Relaxed point defects in Ac3BSe6 (Cmc21)

Each is one defect in a periodic cell, named by the atoms that it adds and removes. Nearby atoms may have rearranged, and its site needn't be the most stable one. Unless it was free, the lattice is the bulk crystal's, which may come from another functional.

As in place of one Se atom (Ac18AsB6Se35, charge -1), relaxed in r2SCAN:
60
Lattice="-5.95 7.3386 -7.0296 -5.95 -7.3386 -7.0296 -11.8999 0 7.0296" pbc="T T T"
Se -13.805 0.298 -12.025
Ac -11.913 -1.616 -10.533
Se -17.848 -0.836 -8.929
Se -7.663 -3.705 -8.795
Se -10.188 3.618 -8.818
Se -13.799 -0.323 -8.506
Se -10 -0.333 -8.506
Ac -5.944 -5.735 -6.995
Ac -11.891 1.588 -7.036
Ac -9.74 5.825 -6.583
Ac -20.04 -1.538 -6.523
Ac -15.674 -1.519 -6.529
Ac -8.124 -1.526 -6.511
B -11.901 -4.485 -6.136
B -17.848 2.823 -6.135
B -5.947 2.819 -6.142
Se -17.858 0.821 -5.414
Se -5.942 0.815 -5.439
Se -13.618 -3.619 -5.289
Se -10.195 -3.617 -5.274
Se -16.142 3.699 -5.301
Se -7.655 3.675 -5.297
Se -21.899 0.285 -4.982
Se -13.808 0.326 -5.003
Se -9.995 0.32 -4.99
Se -5.949 -3.059 -4.761
Se -17.853 -3.035 -4.728
Se -11.892 4.314 -4.726
Ac -11.91 -1.566 -3.507
Ac -14.076 -5.815 -3.025
Ac -9.697 -5.81 -3.01
Ac -20.05 1.527 -2.994
Ac -15.675 1.524 -3.017
Ac -8.091 1.463 -2.979
Ac -3.798 1.451 -2.965
B -17.86 -2.835 -2.617
B -5.949 -2.746 -2.6
B -11.894 4.502 -2.624
Se -17.856 -0.833 -1.901
As -5.944 -0.777 -1.865
Se -16.139 -3.7 -1.784
Se -7.657 -3.718 -1.786
Se -13.615 3.635 -1.782
Se -10.196 3.627 -1.756
Se -13.829 -0.313 -1.48
Se -10.046 -0.313 -1.474
Se -1.839 -0.317 -1.467
Se -15.931 7.045 -1.473
Se -11.908 -4.316 -1.214
Se -17.836 3.038 -1.228
Se -5.945 3.087 -1.209
Ac -11.917 1.576 0.02
Ac -8.085 -1.501 0.437
Ac -15.675 -1.534 0.522
Se -5.947 0.865 1.634
Se -13.609 -3.646 1.745
Se -16.134 3.673 1.748
Se -13.806 0.293 2.048
Se -9.986 0.309 2.026
Ac -11.878 -1.585 3.523

As in place of one Se atom (Ac18AsB6Se35, charge +1), loosely relaxed in r2SCAN:
60
Lattice="-5.95 7.3386 -7.0296 -5.95 -7.3386 -7.0296 -11.8999 0 7.0296" pbc="T T T"
Se -13.831 0.469 -12.048
Ac -11.898 -1.44 -10.711
Se -10.199 3.715 -8.908
Se -7.682 -3.675 -8.826
Se -17.837 -0.839 -8.838
Se -10.017 -0.287 -8.57
Se -13.73 -0.34 -8.516
Ac -11.883 1.605 -6.979
Ac -8.172 -1.516 -6.572
Ac -20.016 -1.525 -6.516
Ac -15.637 -1.538 -6.499
Ac -9.753 5.964 -6.475
B -5.971 2.864 -6.189
B -17.824 2.87 -6.137
B -11.904 -4.663 -5.844
Se -5.98 0.852 -5.47
Se -17.81 0.859 -5.433
Se -7.672 3.774 -5.361
Se -16.098 3.739 -5.327
Se -13.623 -3.683 -5.209
Se -10.199 -3.668 -5.202
Se -21.88 0.424 -5.066
Se -10.036 0.248 -5.032
Se -13.778 0.308 -5.007
Se -5.964 -3.193 -4.838
Se -17.85 -3.018 -4.735
Se -11.882 4.32 -4.727
Ac -11.918 -1.604 -3.471
Ac -8.241 1.581 -3.105
Ac -3.689 1.554 -3.105
Ac -19.965 1.512 -3.049
Ac -15.635 1.568 -3.04
Ac -14.117 -5.804 -2.878
Ac -9.728 -5.814 -2.876
B -5.937 -3.456 -2.881
B -17.868 -2.804 -2.644
B -11.886 4.529 -2.612
Se -17.857 -0.817 -1.908
Se -16.171 -3.676 -1.775
Se -7.606 -3.587 -1.827
Se -13.594 3.652 -1.783
Se -10.178 3.66 -1.758
Se -1.903 -0.371 -1.518
Se -13.819 -0.283 -1.496
Se -10.015 -0.313 -1.485
As -5.973 0.055 -1.479
Se -15.962 6.942 -1.48
Se -17.848 3.066 -1.263
Se -11.894 -4.233 -1.204
Se -5.95 2.462 -0.938
Ac -17.869 -5.782 -0.111
Ac -11.893 1.599 -0.008
Ac -15.651 -1.496 0.481
Ac -8.127 -1.355 0.594
Se -13.597 -3.625 1.732
Se -16.177 3.753 1.706
Se -13.763 0.29 1.993
Se -5.956 0.77 2.002
Se -10.012 0.414 2.073
Ac -11.882 -1.594 3.485

As in place of one Se atom (Ac18AsB6Se35, atomic moments summing to 0.5 μB), relaxed in r2SCAN:
60
Lattice="-5.95 7.3386 -7.0296 -5.95 -7.3386 -7.0296 -11.8999 0 7.0296" pbc="T T T"
Se -13.828 0.283 -12.031
Ac -11.917 -1.579 -10.529
Se -17.843 -0.823 -8.93
Se -7.657 -3.687 -8.818
Se -10.127 3.597 -8.846
Se -13.791 -0.252 -8.505
Se -9.992 -0.342 -8.498
Ac -5.973 -5.76 -7.014
Ac -11.858 1.602 -7.015
Ac -20.03 -1.508 -6.53
Ac -15.645 -1.502 -6.524
Ac -8.119 -1.527 -6.506
Ac -9.75 5.783 -6.525
B -5.951 2.827 -6.153
B -11.906 -4.512 -6.127
B -17.847 2.83 -6.138
Se -17.833 0.829 -5.423
Se -5.934 0.829 -5.415
Se -13.61 -3.632 -5.282
Se -10.194 -3.633 -5.29
Se -16.149 3.708 -5.271
Se -7.661 3.684 -5.298
Se -21.914 0.302 -4.99
Se -13.776 0.328 -4.991
Se -9.991 0.297 -4.985
Se -5.912 -3.143 -4.811
Se -17.843 -3.011 -4.734
Se -11.896 4.289 -4.71
Ac -11.89 -1.577 -3.488
Ac -14.096 -5.802 -2.989
Ac -9.717 -5.797 -3.021
Ac -20.023 1.481 -3.015
Ac -15.649 1.524 -3.004
Ac -8.128 1.503 -3.003
Ac -3.757 1.589 -3.043
B -5.858 -2.875 -2.707
B -17.845 -2.818 -2.63
B -11.892 4.509 -2.607
As -6.079 -0.949 -1.932
Se -17.84 -0.826 -1.892
Se -16.15 -3.704 -1.776
Se -7.617 -3.636 -1.788
Se -13.61 3.649 -1.767
Se -10.183 3.649 -1.755
Se -13.799 -0.311 -1.475
Se -1.979 -0.299 -1.493
Se -15.97 7.022 -1.47
Se -9.995 -0.315 -1.442
Se -11.888 -4.296 -1.214
Se -17.85 3.03 -1.227
Se -5.949 3.016 -1.205
Ac -11.897 1.593 0.017
Ac -15.653 -1.533 0.508
Ac -8.155 -1.512 0.593
Se -5.962 0.836 1.642
Se -13.609 -3.656 1.739
Se -16.151 3.727 1.716
Se -13.806 0.318 2.033
Se -10.03 0.336 2.076
Ac -11.935 -1.587 3.546
